Relaxed point defects in BaZnSiO4 (P63)

Each is one defect in a periodic cell, named by the atoms that it adds and removes. Nearby atoms may have rearranged, and its site needn't be the most stable one. Unless it was free, the lattice is the bulk crystal's, which may come from another functional.

O in place of one Si atom (Ba18O73Si17Zn18, charge +1, atomic moments summing to 0.8 μB), loosely relaxed in r2SCAN:
126
Lattice="9.0965 0 -8.7279 -4.5482 7.8778 -8.7279 4.5482 7.8778 8.7279" pbc="T T T"
Ba 4.558 7.872 -15.299
Si 1.517 7.801 -13.734
Si 5.954 10.569 -13.697
Si 6.148 5.27 -13.601
O 4.745 9.718 -13.008
O 2.789 7.176 -12.922
O 6.074 6.704 -12.811
O 3.396 5.177 -10.878
Ba 4.458 7.85 -10.917
O -1.386 8.224 -10.87
O 2.68 10.033 -10.879
Si 7.467 2.537 -9.469
Si 7.625 13.14 -9.414
Si 3.054 5.231 -9.289
Si -1.459 7.928 -9.268
Si 7.681 7.92 -9.273
Si 2.924 10.455 -9.324
O 4.308 11.315 -9.152
O 1.653 6.025 -9.054
O 7.569 6.298 -9.095
O 7.541 11.542 -9.074
O 6.205 3.43 -8.957
O -1.487 6.31 -9.048
O 6.246 8.603 -8.885
O 1.629 11.323 -8.851
O 2.986 3.682 -8.781
O -2.86 8.561 -8.704
O 7.651 1.159 -8.609
O 4.281 6.043 -8.582
Zn 5.969 10.494 -8.609
O 8.827 13.856 -8.576
Zn 6.054 5.298 -8.48
O -0.162 8.593 -8.545
O 3.081 9.05 -8.514
Zn 1.599 7.827 -8.311
O 8.881 8.487 -8.313
Ba 9.049 5.206 -6.893
Ba 4.58 2.711 -6.79
Ba 0.002 5.287 -6.779
Ba -0.094 10.626 -6.792
Ba 8.95 10.688 -6.844
Ba 4.64 13.143 -6.823
Ba 4.621 7.896 -6.637
O 5.935 10.638 -6.63
O 6.323 15.289 -6.565
O 6.35 5.249 -6.525
O -2.777 5.588 -6.463
O 1.945 7.303 -6.456
O 10.869 7.863 -5.182
Si 1.492 7.813 -4.975
Si 6.044 10.572 -5.002
Si 1.492 2.709 -4.917
Si 6.04 5.248 -4.926
O 1.467 9.448 -4.862
Si 1.556 13.18 -4.88
O 6.029 1.543 -4.804
O 0.077 12.475 -4.808
O 2.914 1.925 -4.742
O 4.631 4.456 -4.694
O 8.738 6.757 -4.738
O 0.015 7.162 -4.718
O -1.726 9.824 -4.647
O 7.444 9.806 -4.627
O 9.309 12.306 -4.644
O 4.656 14.979 -4.572
O 10.536 4.242 -4.451
O 6.059 12.106 -4.451
O 1.546 4.236 -4.359
O -1.666 4.375 -4.394
O 5.852 6.787 -4.39
O 4.775 9.729 -4.416
O 7.255 4.473 -4.166
Zn 7.391 7.953 -4.135
Zn 2.993 10.385 -4.066
O 2.648 12.296 -4.061
Zn 7.654 13.154 -4.078
Zn 7.511 2.55 -4.048
Zn 3.087 5.358 -3.997
Zn -1.576 8.003 -4.01
O 2.59 7.216 -3.93
Ba 0.054 5.486 -2.474
Ba 0.081 10.669 -2.549
Ba 4.548 2.699 -2.434
Ba 9.051 5.344 -2.396
Ba 4.567 13.252 -2.41
O 11.642 9.926 -2.265
Ba 8.983 10.525 -2.322
O -1.102 13.288 -2.27
Ba 4.533 7.894 -2.184
O 7.541 8.148 -2.187
O 2.705 9.999 -2.155
O 3.568 5.285 -2.075
O -1.037 8.221 -2.104
O -0.216 3.357 -0.671
Si 7.599 7.935 -0.571
Si 2.952 10.439 -0.604
Si 3.109 5.23 -0.515
O 10.756 6.006 -0.378
O 4.338 11.288 -0.45
O 1.697 6.036 -0.271
O 7.625 6.336 -0.257
O 2.937 3.653 -0.138
O 1.652 11.307 -0.116
O 8.951 8.67 -0.026
O 6.254 8.605 0.068
Zn 1.358 2.587 0.184
O 3.088 9.029 0.221
Zn 10.682 7.846 0.268
Zn 5.948 10.51 0.301
Zn 1.547 13.199 0.321
Zn 6.11 5.318 0.376
O 4.285 5.953 0.356
Zn 1.596 7.861 0.379
O 1.119 2.716 2.149
Ba 4.67 7.952 2.189
O 5.624 10.647 2.232
O 6.546 5.412 2.29
O 1.983 7.111 2.311
O 2.045 9.286 3.283
O 5.998 6.817 4.46
O 2.763 7.356 4.479
Zn 2.979 5.339 4.56
Zn 7.546 7.98 4.631
O 4.893 9.707 4.569
Zn 3.095 10.378 4.673
Ba 4.645 7.907 6.577

Ba in place of one O atom (Ba19O71Si18Zn18, charge +2), loosely relaxed in r2SCAN:
126
Lattice="9.0965 0 -8.7279 -4.5482 7.8778 -8.7279 4.5482 7.8778 8.7279" pbc="T T T"
Ba 4.538 7.822 -15.206
Si 6.183 5.354 -13.671
Si 1.493 7.846 -13.609
Si 6.115 10.602 -13.551
O 4.804 9.753 -13.11
O 6.078 6.772 -12.864
O 2.869 7.262 -12.949
Ba 4.585 7.918 -10.954
O 7.374 2.435 -10.931
O 3.683 5.298 -10.945
O 2.789 10.303 -10.921
O 7.876 8.224 -10.788
Si 3.114 5.189 -9.433
Si 7.541 2.573 -9.309
Si -1.588 7.97 -9.341
Si 2.925 10.459 -9.31
O 1.63 5.84 -9.235
Si 7.629 7.889 -9.216
O 7.432 11.47 -9.167
O 7.459 6.258 -9.095
O -0.04 8.456 -9.143
Si 7.625 13.094 -9.144
O 6.19 13.864 -9.052
O 8.942 3.363 -9.003
O 4.252 11.337 -8.949
O 1.577 11.213 -8.772
O 7.636 1.062 -8.676
O 6.274 3.409 -8.716
O 6.212 8.573 -8.748
O 3.069 8.969 -8.66
Zn 1.657 7.659 -8.627
Zn 5.911 5.303 -8.47
O 4.15 6.035 -8.503
Zn 5.928 10.469 -8.522
O 8.867 8.421 -8.309
O -2.521 8.682 -8.193
O 8.65 13.491 -7.946
Ba 8.683 5.256 -6.901
Ba -0.012 9.941 -6.938
Ba -0.006 5.209 -6.795
Ba 8.859 10.69 -6.795
Ba 4.523 13.116 -6.779
Ba 4.475 2.737 -6.745
O 1.352 7.593 -6.666
Ba 4.608 7.945 -6.605
O 6.072 5.554 -6.478
O -2.598 5.737 -6.498
O 5.975 10.702 -6.549
O 6.082 15.257 -6.44
Si 10.633 7.827 -5.259
Si 1.52 2.688 -5.077
Si 1.51 7.785 -5.048
Si 6.069 5.317 -4.861
O 9.238 7.056 -4.868
Si 6.058 10.597 -4.918
Si 1.474 13.187 -4.942
O 6.037 1.602 -4.788
O 10.58 9.405 -4.819
O 9.325 12.419 -4.788
O 1.492 9.392 -4.746
O -1.633 9.697 -4.702
O 2.892 1.965 -4.589
O 1.442 4.243 -4.631
O 2.93 7.154 -4.571
O 2.841 12.357 -4.635
O 7.43 4.482 -4.502
O 7.42 9.795 -4.515
O -1.648 4.468 -4.429
O 4.749 4.459 -4.449
O 0.223 7.046 -4.395
O 4.753 9.775 -4.383
O 0.145 12.394 -4.415
O 6.089 12.126 -4.342
Zn 3.018 5.259 -4.203
Zn 2.969 10.478 -4.162
Zn 7.56 2.578 -4.13
O 6.079 6.78 -4.139
Zn 7.66 7.919 -4.09
Zn 7.681 13.218 -4.092
O 4.716 15.106 -4.147
O 10.825 4.114 -3.964
Zn -1.467 7.907 -3.986
Ba 9.178 10.546 -2.489
Ba 4.523 2.619 -2.419
Ba -0.03 5.257 -2.395
Ba 8.949 5.285 -2.351
Ba 0.046 10.546 -2.399
Ba 4.382 13.029 -2.418
O 2.786 5.331 -2.27
Ba 4.357 7.908 -2.326
O 8.182 7.946 -2.196
O 2.801 10.344 -2.185
O 2.528 0.667 -2.078
O -0.699 13.476 -1.808
Si 2.93 5.27 -0.683
Si 7.687 7.902 -0.645
Si 2.914 10.462 -0.551
O 2.808 14.228 -0.547
O 6.244 8.661 -0.441
O 7.656 11.483 -0.332
O 4.275 6.063 -0.168
O 7.521 6.33 -0.203
O 4.285 11.291 -0.21
O 3.061 3.723 -0.129
Zn 6.043 10.545 0.026
O 1.606 11.279 -0.019
O 1.654 5.976 0.061
O 2.987 8.953 0.069
Zn 6.001 5.232 0.213
O 8.851 8.617 0.238
Zn 1.484 2.647 0.386
Zn 10.622 7.821 0.38
Zn 1.457 13.193 0.368
Zn 1.583 7.84 0.959
Ba 4.89 8.137 1.873
O 6.092 10.518 2.015
O 5.801 5.475 2.17
O 1.427 3.198 2.33
Ba 3.111 5.188 2.285
O 4.747 9.734 4.142
O 2.803 7.057 4.234
O 6.067 6.823 4.381
Zn 2.984 10.452 4.524
Zn 7.521 8.012 4.78
Zn 3.121 5.37 5.212
Ba 4.494 8.087 6.321

Ba in place of one O atom (Ba19O71Si18Zn18, charge +4), loosely relaxed in r2SCAN:
126
Lattice="9.0965 0 -8.7279 -4.5482 7.8778 -8.7279 4.5482 7.8778 8.7279" pbc="T T T"
Ba 4.645 7.801 -15.456
Si 6.023 5.332 -13.704
Si 5.903 10.633 -13.725
Si 1.496 7.806 -13.643
O 5.855 6.889 -13.236
O 4.783 10.002 -12.727
O 2.541 7.307 -12.514
O 7.362 8.215 -10.986
Ba 4.572 8.004 -10.93
O -1.368 8.075 -10.878
O 2.753 10.379 -10.87
O 3.73 5.437 -10.785
Si 7.571 13.206 -9.505
Si 7.513 2.574 -9.39
Si 7.53 7.975 -9.386
Si 3.116 5.201 -9.291
Si -1.387 7.886 -9.251
O 7.417 11.599 -9.302
Si 2.903 10.406 -9.243
O 1.668 5.91 -9.084
O 7.58 6.364 -9.093
O -1.427 6.291 -8.951
O 8.911 8.75 -8.994
O 7.561 1.013 -8.855
O 4.262 11.242 -8.868
O 8.868 13.839 -8.754
O -2.774 8.568 -8.715
O 3.087 8.899 -8.68
O 1.591 11.193 -8.702
O 6.376 3.452 -8.634
O -0.081 8.611 -8.644
O 6.241 8.622 -8.615
Zn 6.006 10.522 -8.459
Zn 6.071 5.378 -8.387
Zn 1.606 7.713 -8.379
O 4.203 5.769 -8.226
Ba 8.929 5.077 -6.965
Ba 8.929 10.711 -6.941
Ba 4.369 2.83 -6.817
Ba 0.039 5.227 -6.812
Ba 4.561 13.148 -6.799
Ba 0.05 10.446 -6.674
Ba 4.541 7.869 -6.578
O 9.903 2.561 -6.525
O 1.84 7.356 -6.47
O 9.774 7.633 -6.548
O 6.111 10.941 -6.515
O 6.355 5.763 -6.444
O 6.609 15.131 -6.348
Si 1.475 2.665 -5.012
O 5.943 1.559 -4.879
Si 6.103 5.314 -4.904
Si 1.475 7.757 -4.937
O 10.685 9.572 -4.905
Si 6.137 10.63 -4.912
Si 1.641 13.1 -4.908
O -1.768 9.885 -4.758
O 9.12 12.47 -4.786
O 10.576 4.375 -4.697
O 4.717 4.479 -4.694
O 1.553 9.373 -4.702
O 4.601 14.955 -4.727
O -0.023 7.179 -4.641
O 7.525 9.76 -4.648
O 0.239 12.307 -4.641
O 2.837 1.946 -4.49
O 1.412 4.219 -4.538
O 7.399 4.434 -4.465
O 4.885 9.686 -4.431
O 2.89 12.239 -4.316
Zn 7.443 2.495 -4.157
Zn -1.699 8.014 -4.201
O -1.882 4.607 -4.132
O 6.196 12.02 -4.076
Zn 3.047 5.168 -4.042
O 5.967 6.689 -4.012
O 2.564 7.035 -3.963
Zn 3.091 10.328 -3.974
Zn 7.614 13.361 -3.956
Zn 7.13 8.11 -3.905
Ba 8.989 10.892 -2.609
Ba 0.087 5.486 -2.46
Ba 0.028 10.416 -2.495
Ba 8.974 4.688 -2.38
O 12.263 5.726 -2.378
Ba 10.684 7.828 -2.374
Ba 4.511 13.241 -2.391
Ba 4.551 2.604 -2.335
O 8.161 8.042 -2.268
O 11.634 10.211 -2.239
O 3.243 4.955 -2.067
Ba 4.314 7.667 -2.102
O 2.796 9.845 -2.059
Si 7.7 7.82 -0.681
O -0.116 3.272 -0.618
Si 3.036 5.152 -0.461
O 7.548 6.215 -0.459
Si 2.899 10.376 -0.511
O 6.291 8.576 -0.362
O 7.535 11.452 -0.405
O 10.727 6.091 -0.346
O 4.258 11.248 -0.298
O 1.567 11.28 -0.257
O 1.661 6.01 -0.219
O 4.305 6.021 0.112
Zn 5.969 10.463 0.074
O 2.969 3.693 0.238
Zn 1.409 7.84 0.226
O 8.921 8.464 0.2
Zn 1.568 13.14 0.229
Zn 1.431 2.569 0.336
Zn 6.067 5.211 0.287
O 2.911 9.044 0.494
Zn 10.678 7.826 0.659
Ba 5 7.867 2.006
O 6.022 10.482 2.081
O 6.408 5.464 2.22
O 1.832 13.136 2.17
Si 1.764 8.15 3.168
O 2.848 7.204 3.815
O 4.72 9.714 4.283
Zn 3.124 5.265 4.431
O 6.085 6.727 4.47
Zn 7.594 7.956 4.593
Zn 3.1 10.649 4.647
Ba 4.998 7.997 6.49

Ba in place of one O atom (Ba19O71Si18Zn18, charge +3, atomic moments summing to 0.5 μB), loosely relaxed in r2SCAN:
126
Lattice="9.0965 0 -8.7279 -4.5482 7.8778 -8.7279 4.5482 7.8778 8.7279" pbc="T T T"
Ba 4.526 7.827 -15.221
Si 6.185 5.366 -13.657
Si 1.491 7.846 -13.622
Si 6.11 10.604 -13.562
O 4.789 9.769 -13.137
O 2.861 7.259 -12.954
O 6.094 6.777 -12.834
O 7.342 2.4 -10.951
Ba 4.544 7.918 -10.958
O 3.641 5.295 -10.946
O 2.824 10.376 -10.908
O 8.009 8.16 -10.753
Si 3.108 5.203 -9.42
Si 7.541 2.56 -9.332
Si -1.575 7.95 -9.348
Si 2.919 10.47 -9.288
O 1.621 5.835 -9.202
Si 7.621 7.879 -9.2
O 7.425 11.469 -9.204
Si 7.618 13.093 -9.151
O -0.039 8.456 -9.136
O 3.135 3.624 -9.028
O 7.464 6.255 -9.039
O 6.181 13.855 -9.048
O 4.233 11.349 -8.881
O 6.206 8.591 -8.807
O 1.555 11.199 -8.754
O 7.647 1.057 -8.69
O 6.29 3.41 -8.726
O 3.07 8.964 -8.685
Zn 1.658 7.66 -8.621
Zn 5.894 5.294 -8.478
O 4.159 6.073 -8.533
Zn 5.925 10.483 -8.521
O 8.814 8.432 -8.221
O -2.535 8.669 -8.227
O 8.648 13.471 -7.951
Ba 8.641 5.15 -6.892
Ba -0.029 9.928 -6.923
Ba -0.002 5.212 -6.784
Ba 8.847 10.753 -6.79
Ba 4.488 2.724 -6.735
O 1.344 7.615 -6.671
Ba 4.532 13.135 -6.741
Ba 4.612 7.942 -6.621
O 6.005 10.693 -6.554
O 6.019 5.477 -6.477
O -2.615 5.748 -6.487
O 6.108 15.297 -6.461
Si 1.526 2.679 -5.068
Si 1.514 7.791 -5.052
Si 10.616 7.843 -5.111
O 9.21 7.083 -4.957
Si 6.042 5.303 -4.853
O 10.615 9.431 -4.89
Si 6.067 10.594 -4.923
Si 1.473 13.17 -4.927
O 9.333 12.423 -4.758
O 6.016 1.597 -4.744
O 1.493 9.397 -4.736
O 2.897 1.946 -4.595
O 1.439 4.223 -4.585
O 2.937 7.154 -4.597
O -1.635 9.722 -4.627
O 2.833 12.347 -4.592
O 7.416 4.487 -4.494
O 7.435 9.803 -4.503
O -1.64 4.478 -4.432
O 4.73 4.465 -4.382
O 0.22 7.051 -4.413
O 4.763 9.771 -4.391
O 6.089 12.125 -4.357
O 0.132 12.387 -4.407
Zn 2.995 5.267 -4.171
O 6.065 6.79 -4.182
Zn 2.98 10.465 -4.151
O 4.706 15.063 -4.213
Zn 7.548 2.58 -4.126
Zn 7.621 7.926 -4.095
Zn 7.674 13.22 -4.096
O 10.778 4.161 -4.033
Zn -1.458 7.918 -3.958
Ba 9.153 10.571 -2.451
Ba 4.537 2.588 -2.417
Ba -0.055 5.294 -2.404
Ba 4.384 7.902 -2.357
Ba 0.077 10.535 -2.407
Ba 4.416 13.04 -2.417
Ba 8.912 5.21 -2.3
O 2.72 5.499 -2.245
O 8.199 7.899 -2.225
O 2.815 10.273 -2.159
O 2.561 0.632 -2.097
O -0.707 13.501 -1.811
Si 2.925 5.309 -0.678
Si 7.695 7.902 -0.671
O 6.263 8.687 -0.479
Si 2.934 10.472 -0.537
O 2.824 14.209 -0.539
O -0.147 3.351 -0.324
O 3.035 3.749 -0.184
O 7.503 6.345 -0.188
O 4.303 11.295 -0.214
O 4.271 6.078 -0.141
Zn 6.066 10.563 0.033
O 1.615 11.277 -0.026
O 1.656 5.985 0.145
Zn 6 5.219 0.223
O 8.862 8.63 0.196
O 3.015 8.976 0.152
Zn 1.492 2.633 0.342
Zn 10.624 7.821 0.352
Zn 1.464 13.197 0.375
Zn 1.528 7.876 0.616
Ba 4.99 8.115 1.867
O 6.104 10.533 2.022
O 5.802 5.438 2.182
O 1.48 3.155 2.3
Ba 3.12 5.173 2.295
O 4.752 9.71 4.131
O 2.788 7.047 4.248
O 6.053 6.819 4.365
Zn 3.023 10.477 4.533
Zn 7.529 7.991 4.759
Zn 3.112 5.312 5.237
Ba 4.54 8.097 6.341

Zn in place of one O atom (Ba18O71Si18Zn19, charge +2), relaxed in r2SCAN:
126
Lattice="9.0965 0 -8.7279 -4.5482 7.8778 -8.7279 4.5482 7.8778 8.7279" pbc="T T T"
Ba 4.619 7.858 -15.203
Si 1.484 7.715 -13.721
Si 5.959 10.611 -13.63
Si 6.088 5.214 -13.534
O 6.061 6.767 -13.003
O 4.739 9.744 -12.971
O 2.69 7.266 -12.731
O 7.045 4.309 -12.557
O 3.546 5.302 -10.914
Ba 4.593 7.867 -10.941
O 2.671 10.518 -10.95
O -1.458 8.11 -10.837
Si 7.76 13.295 -9.501
Si 3.074 5.258 -9.361
Si 7.449 2.439 -9.347
Si 7.733 7.915 -9.27
Si 2.933 10.495 -9.334
O 1.633 5.993 -9.17
Si -1.443 7.912 -9.211
O 7.568 6.296 -9.102
O 7.412 11.766 -9.093
O 6.243 3.463 -8.957
O 4.311 11.321 -9.007
O 3.007 3.685 -8.933
O -1.475 6.311 -8.907
O 6.326 8.666 -8.879
O 3.121 8.959 -8.837
O 1.653 11.236 -8.653
O -2.803 8.587 -8.6
O -0.115 8.644 -8.645
Zn 6.021 10.543 -8.551
O 4.25 6.03 -8.538
Zn 1.613 7.813 -8.464
O 8.888 13.929 -8.506
Zn 6.048 5.335 -8.433
O 7.604 1.24 -8.267
O 8.947 8.461 -8.32
Ba 0.137 5.227 -6.897
Ba 4.42 2.783 -6.772
Ba 9.003 5.266 -6.835
Ba 8.936 10.665 -6.784
Ba 4.598 7.97 -6.7
Ba -0.168 10.561 -6.737
Ba 4.49 13.071 -6.736
O 1.902 7.411 -6.584
O 6.071 10.636 -6.551
O 10.237 2.809 -6.513
O 6.235 5.79 -6.488
O 6.441 14.938 -6.443
Si 1.481 7.794 -5.059
O 5.965 1.468 -4.986
Si 1.441 2.652 -5.015
O 9.002 7.164 -4.981
Si 1.45 13.26 -4.986
Si 6.122 5.313 -4.933
Si 10.513 7.753 -4.938
O 10.548 9.386 -4.863
Si 6.008 10.564 -4.915
O -0.043 12.606 -4.915
O 0.034 7.09 -4.77
O 1.405 9.413 -4.824
O 9.116 12.477 -4.786
O 7.387 4.312 -4.692
O 4.719 4.514 -4.677
O 1.424 4.233 -4.621
O -1.74 9.82 -4.598
O 4.595 14.931 -4.592
O 2.836 1.97 -4.51
O 4.685 9.704 -4.495
O 7.341 9.809 -4.355
O 5.936 12.098 -4.351
O 10.584 4.259 -4.311
O 2.597 12.309 -4.323
Zn 7.435 2.433 -4.196
Zn 3.023 5.255 -4.145
O 2.655 7.155 -4.126
Zn 2.932 10.401 -4.129
Zn 7.495 13.23 -4.052
Zn -1.522 7.977 -4.045
Zn 7.578 7.956 -3.955
O 6.194 6.612 -3.924
Ba 8.752 5.025 -2.522
Ba 0.078 5.438 -2.46
Zn 10.698 7.65 -2.474
Ba 0.051 10.672 -2.549
Ba 9.105 10.769 -2.506
Ba 4.37 13.192 -2.402
Ba 4.478 2.663 -2.342
O -0.712 13.313 -2.282
O 3.181 5.103 -2.196
Ba 4.382 7.816 -2.248
O 2.74 10.111 -2.192
O 8.636 7.983 -2.138
O -1.021 8.184 -2.121
O 11.588 9.545 -2.068
O 10.985 6.44 -0.856
O -0.196 3.171 -0.797
Si 7.855 7.857 -0.651
Si 3.01 5.186 -0.582
O 6.448 8.687 -0.636
Si 2.925 10.432 -0.603
O 7.569 6.27 -0.439
O 4.309 11.278 -0.369
O 1.633 5.981 -0.218
O 2.962 3.64 -0.07
O 1.61 11.279 -0.127
O 4.296 6.01 0.01
Zn 6.005 10.452 0.067
O 3.071 8.99 0.162
Zn 1.348 2.613 0.269
Zn 6.067 5.278 0.275
Zn 1.568 13.14 0.447
O 8.88 8.437 0.469
Zn 1.648 7.762 0.574
Zn 10.715 7.842 0.552
Ba 4.75 7.896 1.979
O 5.933 10.403 2.079
O 6.399 5.646 2.18
O 2.028 13.04 2.368
O 2.197 7.172 2.487
O 4.708 9.723 4.349
O 5.961 6.867 4.436
Zn 7.545 7.975 4.622
Zn 2.941 5.523 4.685
Zn 2.935 10.323 4.74
Ba 4.885 7.991 6.591

Zn in place of one O atom (Ba18O71Si18Zn19, charge +4), loosely relaxed in r2SCAN:
126
Lattice="9.0965 0 -8.7279 -4.5482 7.8778 -8.7279 4.5482 7.8778 8.7279" pbc="T T T"
Ba 4.499 7.741 -15.309
Si 5.973 10.675 -13.759
Si 1.559 7.859 -13.665
Si 6.133 5.344 -13.609
O 2.904 7.25 -12.962
O 6.029 6.841 -12.941
O 4.984 10.455 -12.497
O 2.974 5.027 -10.962
Ba 4.502 8.019 -10.974
O 2.659 10.41 -10.896
Si 7.51 2.539 -9.429
Si 3.007 5.19 -9.357
Si 7.599 13.149 -9.403
Si -1.491 7.907 -9.315
Si 7.632 7.939 -9.301
Si 2.886 10.524 -9.292
O 7.532 6.318 -9.101
O 7.469 11.564 -9.055
O 4.247 11.383 -8.997
O 6.263 3.434 -8.888
O 1.604 5.873 -8.895
O 4.259 6.14 -8.917
O -0.04 8.538 -8.921
O 6.206 8.618 -8.915
O 3.155 3.678 -8.768
O 3.073 9.015 -8.701
O 1.555 11.25 -8.675
O 7.658 1.119 -8.634
Zn 5.953 5.316 -8.597
Zn 5.922 10.492 -8.585
O 8.814 13.835 -8.571
Zn 1.671 7.724 -8.474
O 8.838 8.54 -8.35
O -2.71 8.557 -8.44
Ba 8.753 5.123 -6.966
Ba 4.71 13.157 -6.871
Ba -0.009 5.25 -6.751
Ba 0.18 9.976 -6.765
Ba 8.918 10.802 -6.803
Ba 4.597 2.687 -6.734
Ba 4.592 7.909 -6.695
O 6.026 5.437 -6.605
O 5.835 10.456 -6.615
O 1.83 7.603 -6.484
O 6.234 15.33 -6.509
O 9.702 2.513 -6.409
O 0.05 12.482 -5.094
Si 6.058 5.319 -4.98
O 10.646 9.521 -4.966
Si 6.013 10.572 -5.001
Si 1.522 2.686 -4.937
O 9.211 7.187 -4.94
Si 1.523 7.763 -4.888
Si 10.579 7.957 -4.935
Si 1.57 13.166 -4.915
O 6.143 1.609 -4.754
O -1.754 9.818 -4.84
O 2.902 1.846 -4.71
O 0.054 7.096 -4.65
O 6.023 12.166 -4.651
O 7.45 4.571 -4.576
O 7.435 9.873 -4.584
O 9.292 12.402 -4.607
O 4.772 4.46 -4.475
O 1.455 9.363 -4.543
O 6.016 6.839 -4.371
O 1.556 4.173 -4.289
O -1.68 4.521 -4.3
O 4.783 9.776 -4.267
O 4.75 15.072 -4.319
Zn 7.527 8.004 -4.151
Zn 7.595 2.677 -4.097
Zn -1.544 8.03 -4.055
Zn 7.596 13.202 -4.136
O 2.696 7.062 -4.013
O 2.476 12.217 -3.968
Zn 3.12 5.201 -3.875
Zn 2.996 10.349 -3.903
Ba 4.564 2.532 -2.456
Ba 8.916 5.185 -2.38
Ba 0.021 5.444 -2.444
Ba 0.122 10.614 -2.428
Ba 9.054 10.607 -2.394
Ba 4.62 13.086 -2.389
Ba 4.592 7.82 -2.289
O 8.026 8.052 -2.266
O 11.747 9.997 -2.255
O -1.027 13.257 -2.251
O 2.774 0.45 -2.135
O -1.069 8.229 -2.133
O 2.753 9.809 -1.981
O 3.448 5.043 -1.848
Si 7.637 7.902 -0.679
O -0.161 3.347 -0.566
O 10.741 6.062 -0.476
O 7.383 6.3 -0.452
Si 2.955 10.395 -0.463
O 3.059 14.169 -0.401
Si 2.989 5.207 -0.328
O 6.246 8.69 -0.3
O 4.327 11.249 -0.319
O 1.633 6.106 -0.156
O 1.63 11.292 -0.125
Zn 1.514 7.971 0.136
O 8.849 8.528 0.197
Zn 6.066 10.568 0.211
Zn 10.658 7.869 0.301
Zn 1.558 13.192 0.279
Zn 1.262 2.492 0.443
O 2.767 3.802 0.532
Zn 6.09 5.239 0.473
O 2.993 9.056 0.517
O 4.157 5.896 0.65
Ba 4.955 8.079 2.121
Zn 3.292 4.859 2.196
O 5.837 10.689 2.176
O 1.78 13.38 2.236
O 6.691 5.495 2.312
O 1.848 4.426 3.535
O 2.83 7.132 3.796
O 4.804 9.7 4.383
O 5.939 6.776 4.457
Zn 3.082 10.519 4.649
Zn 3.072 5.381 4.708
Zn 7.529 7.897 4.69
Ba 4.645 7.979 6.567

Zn in place of one O atom (Ba18O71Si18Zn19, charge -2), loosely relaxed in r2SCAN:
126
Lattice="9.0965 0 -8.7279 -4.5482 7.8778 -8.7279 4.5482 7.8778 8.7279" pbc="T T T"
Ba 4.382 7.954 -15.584
Si 1.507 7.846 -13.853
Si 6.011 10.296 -13.79
Si 6.124 5.293 -13.732
O 2.832 7.145 -13.205
O 4.756 9.434 -13.186
O 6.159 6.428 -12.564
Ba 4.552 7.825 -10.964
O -1.158 7.995 -10.984
O 2.843 10.08 -10.954
O 3.355 5.218 -10.927
O 7.318 8.372 -10.867
O 7.784 12.965 -10.942
O 7.042 3.121 -10.829
Si -1.435 7.882 -9.384
Si 3.049 10.464 -9.386
Si 7.557 2.774 -9.327
Si 3.067 5.276 -9.32
Si 7.623 7.958 -9.309
Si 7.656 13.012 -9.324
O 4.438 11.289 -9.188
O 1.659 6.056 -9.083
O 7.581 6.331 -9.128
O 7.688 1.178 -9.028
O -1.462 6.295 -9.024
O -2.855 8.593 -9.011
O 1.745 11.332 -8.929
O 6.275 13.771 -8.896
O 8.925 13.88 -8.757
O 3.028 3.751 -8.737
O -0.187 8.661 -8.668
O 7.669 11.49 -8.721
O 4.302 6.106 -8.645
O 3.105 9.044 -8.579
Zn 1.57 7.871 -8.413
O 6.403 8.608 -8.432
Zn 6.022 10.504 -8.375
O 6.52 3.484 -8.27
Zn 6.059 5.384 -8.346
Ba 8.926 5.039 -6.903
Ba 4.57 13.22 -6.861
Ba 4.537 2.406 -6.798
Ba -0.046 5.276 -6.804
Ba 0.087 10.589 -6.818
Ba 9.15 10.184 -6.723
O 6.386 5.871 -6.472
O 1.679 7.45 -6.514
Ba 4.536 7.924 -6.522
O 5.405 10.652 -6.51
O -2.797 6.061 -6.436
Si 6.129 5.281 -4.971
O -1.681 9.468 -4.985
Si 5.881 10.56 -4.951
Si 1.617 13.103 -5.001
Si 1.371 2.68 -4.876
O -1.668 4.323 -4.852
O 4.749 4.407 -4.931
Si 1.519 7.784 -4.93
O 9.264 12.345 -4.926
O 7.251 9.687 -4.834
O 2.772 1.851 -4.696
O 1.488 9.398 -4.688
O 4.682 14.939 -4.701
O 5.987 1.528 -4.64
O 7.436 4.373 -4.557
O 0.321 12.193 -4.616
O 9.104 7.188 -4.49
O 2.976 12.36 -4.504
O 1.541 4.216 -4.369
O 0.15 7.072 -4.413
O 10.305 9.626 -4.359
O 6.093 12.075 -4.403
O 10.717 3.793 -4.236
O 2.844 7.146 -4.222
Zn 7.677 13.151 -4.187
Zn 7.62 2.49 -4.149
Zn 3.173 5.228 -4.108
Si 10.518 8.009 -4.105
O 4.7 9.767 -4.144
O 5.968 6.607 -4.039
Zn -1.606 7.807 -4.046
Zn 7.384 7.919 -4.022
Zn 2.911 10.493 -3.954
Ba 4.652 2.556 -2.456
Ba -0.159 5.237 -2.482
Ba 9.38 5.274 -2.481
O 10.784 7.76 -2.51
Ba -0.213 10.534 -2.52
Ba 8.91 10.594 -2.402
Ba 4.544 13.175 -2.447
O 3.773 5.032 -2.271
Ba 4.441 7.881 -2.189
O 7.16 8.471 -2.14
O 2.442 10.647 -2.047
O 1.821 6.059 -0.791
Si 3.207 5.216 -0.749
Si 7.592 8.026 -0.637
O 7.674 6.404 -0.459
Si 2.977 10.54 -0.505
O 4.459 11.26 -0.483
O -0.064 3.461 -0.435
Zn 10.702 7.836 -0.343
O 9.006 8.749 -0.294
O -0.012 8.557 -0.189
O 3.097 3.708 -0.122
O 3.123 8.982 -0.053
O 4.383 6.095 -0.005
Zn 6.149 5.351 0.138
Zn 1.554 2.594 0.158
O 6.465 8.646 0.364
Zn 6.008 10.531 0.359
Zn 1.663 7.627 0.481
O 1.963 11.343 0.493
Zn 1.56 13.22 0.461
O 10.699 7.821 1.983
O 1.101 2.658 2.09
O 6.304 5.423 2.115
Ba 4.711 7.895 2.072
O 5.517 10.612 2.27
Zn 2.14 6.892 2.734
Zn 3.036 5.114 3.966
O 6.023 6.729 4.369
Zn 7.561 7.892 4.572
O 4.72 9.769 4.649
Zn 2.907 10.478 4.746
Ba 4.442 7.631 6.399
